Relaxed structures from a DFT study of the aqueous equilibrium [Cr(HO2)2(H2O)4]⁺ ⇌ [Cr(HO2)2(OH)(H2O)3] + H⁺; ligand, in any protonation state: peroxide

They can include metastable forms and fragments. Learned potentials proposed many of the starting structures.

A dissolved species (1 Cr, 10 H and 8 O atoms, charge +1, quartet), relaxed in B3LYP-D4 in a continuum of water:
19
pbc="F F F"
Cr 0.08 0.226 -0.004
O -2.26 0.903 1.378
O -1.417 1.368 0.296
O -0.346 0.478 -2.779
O 0.406 1.062 -1.688
O -0.205 -0.722 1.817
O 1.328 1.624 0.814
O 1.769 -0.977 -0.235
O -1.123 -1.171 -0.86
H 1.724 -1.887 0.104
H -1.126 -0.917 -1.813
H 0.47 -0.582 2.503
H 0.913 2.245 1.438
H 0.352 0.073 -3.326
H -0.811 -2.091 -0.817
H -2.977 0.437 0.911
H -1.041 -0.33 2.155
H 2.138 1.298 1.243
H 2.124 -1.039 -1.138

A dissolved species (1 Cr, 10 H and 8 O atoms, charge +1, quartet), relaxed in B3LYP-D4 in a continuum of water:
19
pbc="F F F"
Cr -0.048 -0.157 -0.079
O 0.769 -1.869 0.105
O 2.062 -1.955 -0.543
O -1.662 -0.964 0.529
O -2.547 -0.004 1.148
O 0.568 0.351 1.801
O 1.678 0.671 -0.888
O -0.94 1.718 -0.148
O -0.563 -0.532 -2.029
H 2.292 -0.094 -0.953
H -1.107 2.102 -1.025
H -1.494 -0.776 -2.166
H 0.006 0.979 2.288
H -2.332 -0.081 2.095
H 2.664 -2.102 0.209
H -1.813 1.6 0.282
H -0.368 0.172 -2.671
H 0.708 -0.405 2.397
H 2.127 1.346 -0.352

A dissolved species (1 Cr, 10 H and 8 O atoms, charge +1, quartet), relaxed in B3LYP-D4 in a continuum of water:
19
pbc="F F F"
Cr -0.201 -0.02 -0.151
O -2.015 1.512 1.328
O -1.726 1.12 -0.033
O 1.348 0.173 -2.485
O 0.087 0.611 -1.925
O -0.597 -0.716 1.76
O 1.06 1.411 0.587
O 1.468 -1.263 -0.235
O -1.367 -1.548 -0.874
H 1.856 -1.065 -1.116
H -1.076 -1.933 -1.719
H 0.156 -0.863 2.358
H 0.894 2.312 0.26
H 1.901 0.973 -2.424
H -1.517 -2.296 -0.27
H -1.526 2.349 1.429
H -1.155 -0.019 2.169
H 1.109 1.482 1.556
H 1.3 -2.22 -0.215

A dissolved species (1 Cr, 10 H and 8 O atoms, charge +1, quartet), relaxed in B3LYP-D4 in a continuum of water:
19
pbc="F F F"
Cr -0.105 0.032 -0.175
O -2.505 1.068 0.847
O -1.527 1.301 -0.198
O 1.704 0.385 -2.268
O 0.319 0.628 -1.934
O -0.68 -0.703 1.68
O 1.148 1.409 0.67
O 1.531 -1.246 -0.145
O -1.318 -1.437 -0.936
H 2.034 -1.014 -0.955
H -1.253 -1.564 -1.898
H -0.079 -0.539 2.426
H 0.705 2.214 0.989
H 2.14 1.224 -2.033
H -1.232 -2.321 -0.538
H -2.437 1.88 1.381
H -1.51 -0.214 1.873
H 1.71 1.1 1.401
H 1.353 -2.2 -0.186

A dissolved species (1 Cr, 10 H and 8 O atoms, charge +1, quartet), relaxed in B3LYP-D4 in a continuum of water:
19
pbc="F F F"
Cr 0.279 0.041 0.065
O -0.277 1.415 1.309
O -1.628 1.899 1.096
O 0.94 -1.273 -1.189
O 0.449 -2.613 -0.939
O 0.818 1.452 -1.307
O -0.152 -1.467 1.355
O -1.609 -0.048 -0.651
O 2.125 0.177 0.939
H -2.078 1.644 1.922
H -0.311 -2.685 -1.545
H 0.404 2.326 -1.195
H 0.714 1.215 -2.245
H -1.023 -1.441 1.786
H -0.13 -2.277 0.791
H -2.063 0.713 -0.211
H -1.724 0.057 -1.61
H 2.856 -0.199 0.418
H 2.412 1.065 1.212

A dissolved species with 12 outer waters (1 Cr, 34 H and 20 O atoms, charge +1, quartet), relaxed in B3LYP-D4 in a continuum of water:
55
pbc="F F F"
Cr -0.62 0.526 -0.919
O 0.65 -0.816 -1.47
O 1.877 -0.266 -2.008
O -1.802 -0.947 -0.424
O -2.86 -0.518 0.465
O 0.068 0.586 0.949
O 0.622 2.031 -1.521
O -2.011 1.902 -0.291
O -1.394 0.595 -2.833
H 1.449 1.569 -1.771
H -2.471 2.364 -1.045
H -2.013 -0.17 -2.99
H 0.276 1.419 1.441
H -2.542 -0.822 1.365
H 2.563 -0.726 -1.458
H -2.677 1.335 0.158
H -0.662 0.511 -3.512
H 0.725 -0.109 1.235
H 0.87 2.743 -0.856
O -0.444 -2.953 0.931
H -0.928 -2.257 0.42
H 0.078 -3.417 0.246
O -3.024 -1.536 -2.734
H -2.64 -1.518 -1.818
H -2.676 -2.343 -3.144
O 1.241 3.922 0.202
H 1.218 3.512 1.098
H 2.145 4.252 0.09
O 1.805 0.396 3.867
H 1.87 -0.313 3.183
H 2.551 0.267 4.472
O 1.652 -1.377 1.792
H 2.348 -1.541 1.116
H 0.935 -2.031 1.594
O 1.243 -3.428 -1.275
H 1.157 -3.931 -2.098
H 0.917 -2.511 -1.474
O 3.326 -1.88 -0.373
H 4.267 -2.112 -0.409
H 2.829 -2.66 -0.712
O 0.721 0.358 -4.449
H 0.663 -0.364 -5.094
H 1.332 0.035 -3.753
O -3.015 2.851 -2.575
H -2.635 3.691 -2.876
H -2.445 2.153 -2.965
O -2.077 -1.476 2.842
H -1.411 -2.13 2.569
H -1.609 -0.861 3.459
O -0.864 0.26 4.586
H -0.967 -0.043 5.501
H 0.11 0.292 4.434
O 0.843 2.603 2.575
H 0.131 2.956 3.13
H 1.304 1.926 3.127

A dissolved species (1 Cr, 9 H and 8 O atoms, quartet), relaxed in B3LYP-D4 in a continuum of water:
18
pbc="F F F"
Cr -0.176 -0.067 0.068
O 0.128 1.592 2.324
O -0.468 0.325 1.937
O -2.051 0 -0.353
O -2.417 -1.214 -1.076
O 1.913 -0.04 0.364
O -0.279 -1.96 0.352
O 0.153 -0.408 -1.985
O 0.039 1.984 -0.309
H 1.034 1.344 2.58
H -1.875 -1.882 -0.585
H 2.43 0.503 -0.254
H 2.332 -0.917 0.363
H -0.375 -2.199 1.286
H 0.887 -1.008 -2.2
H -0.65 -0.834 -2.342
H 0.083 2.372 0.593
H -0.708 2.409 -0.761

A dissolved species (1 Cr, 7 H and 7 O atoms, quartet), relaxed in B3LYP-D4 in a continuum of water:
15
pbc="F F F"
Cr -0.205 -0.454 -0.385
O -1.022 0.957 -1.43
O -0.234 2.181 -1.453
O -0.971 -1.801 -1.463
O 0.405 -1.477 -1.851
O -1.503 0.045 1.195
O 0.55 -1.898 0.961
O 1.296 0.858 0.238
H 0.171 2.161 -2.339
H -1.221 -0.134 2.107
H -1.85 0.953 1.19
H 1.066 -1.567 1.714
H 1.105 -2.574 0.537
H 1.037 1.697 -0.21
H 1.376 1.053 1.187

A dissolved species (1 Cr, 9 H and 8 O atoms, quartet), relaxed in B3LYP-D4 in a continuum of water:
18
pbc="F F F"
Cr 0.112 -0.265 0.028
O 1.998 -1.501 1.626
O 1.647 -1.408 0.213
O -0.824 -1.554 -1.063
O -1.219 -0.99 -2.342
O -1.479 1.11 -0.153
O -0.602 -0.939 1.674
O 0.886 0.544 -1.748
O 1.2 1.189 1.092
H 0.684 1.749 1.695
H -1.26 -1.638 1.542
H 0.233 0.273 -2.43
H -1.948 1.297 0.677
H 1.093 -1.533 2.029
H -2.061 -0.543 -2.14
H 1.85 0.724 1.653
H 0.966 1.51 -1.804
H -1.278 1.975 -0.548

A dissolved species (1 Cr, 9 H and 8 O atoms, quartet), relaxed in B3LYP-D4 in a continuum of water:
18
pbc="F F F"
Cr -0.278 -0.142 0.239
O 2.115 -1.006 1.449
O 0.886 -1.541 0.886
O -1.207 -1.399 -0.898
O -0.528 -1.629 -2.167
O -1.413 1.455 -0.562
O -1.596 -0.373 1.588
O 1.133 0.239 -1.287
O 0.778 1.295 1.353
H 0.309 1.598 2.148
H -1.382 -1.114 2.173
H 0.811 -0.375 -1.987
H -1.544 2.213 0.031
H 2.736 -1.048 0.699
H -1.156 -1.26 -2.813
H 1.543 0.764 1.673
H 1.098 1.13 -1.672
H -2.304 1.194 -0.85

A dissolved species with 12 outer waters (1 Cr, 33 H and 20 O atoms, quartet), relaxed in B3LYP-D4 in a continuum of water:
54
pbc="F F F"
Cr 0.508 0.57 -0.508
O 2.577 -0.73 1.01
O 1.64 -0.956 -0.07
O -0.392 -0.724 -1.647
O -1.411 -0.252 -2.552
O -0.576 2.252 -1.036
O -0.654 0.285 1.02
O 1.791 1.09 -2.075
O 1.708 1.794 0.662
H 1.28 2.317 1.4
H -1.271 -0.455 0.868
H 1.294 1.355 -2.877
H -1.521 2.284 -0.729
H 2.031 -0.918 1.821
H -2.233 -0.266 -1.979
H 2.331 1.167 1.083
H 2.435 0.376 -2.349
H -0.59 2.405 -2.007
O -3.482 -0.364 -0.869
H -3.437 0.541 -0.488
H -3.111 -0.964 -0.182
O -3.097 2.283 -0.05
H -2.853 2.349 0.907
H -3.699 3.019 -0.234
O 0.59 3.189 2.639
H 0.585 4.142 2.46
H -0.36 2.912 2.629
O 0.204 -3.24 0.332
H 0.126 -3.499 -0.609
H 0.743 -2.409 0.276
O -2.274 -2.146 0.919
H -2.236 -2.129 1.901
H -1.423 -2.58 0.659
O -1.703 -2.113 3.664
H -0.829 -1.679 3.524
H -2.199 -1.499 4.227
O 3.539 -0.81 -2.768
H 3.963 -1.188 -1.957
H 4.27 -0.455 -3.296
O 4.585 -1.891 -0.46
H 5.46 -1.558 -0.211
H 3.967 -1.521 0.211
O -1.891 2.11 2.358
H -2.314 1.717 3.136
H -1.422 1.348 1.872
O -0.281 1.885 -3.725
H -0.813 1.083 -3.495
H -0.597 2.205 -4.582
O 0.686 -0.845 2.957
H 0.171 -0.345 2.242
H 0.922 -0.18 3.62
O 0.084 -3.208 -2.497
H -0.743 -3.496 -2.91
H -0.077 -2.261 -2.231
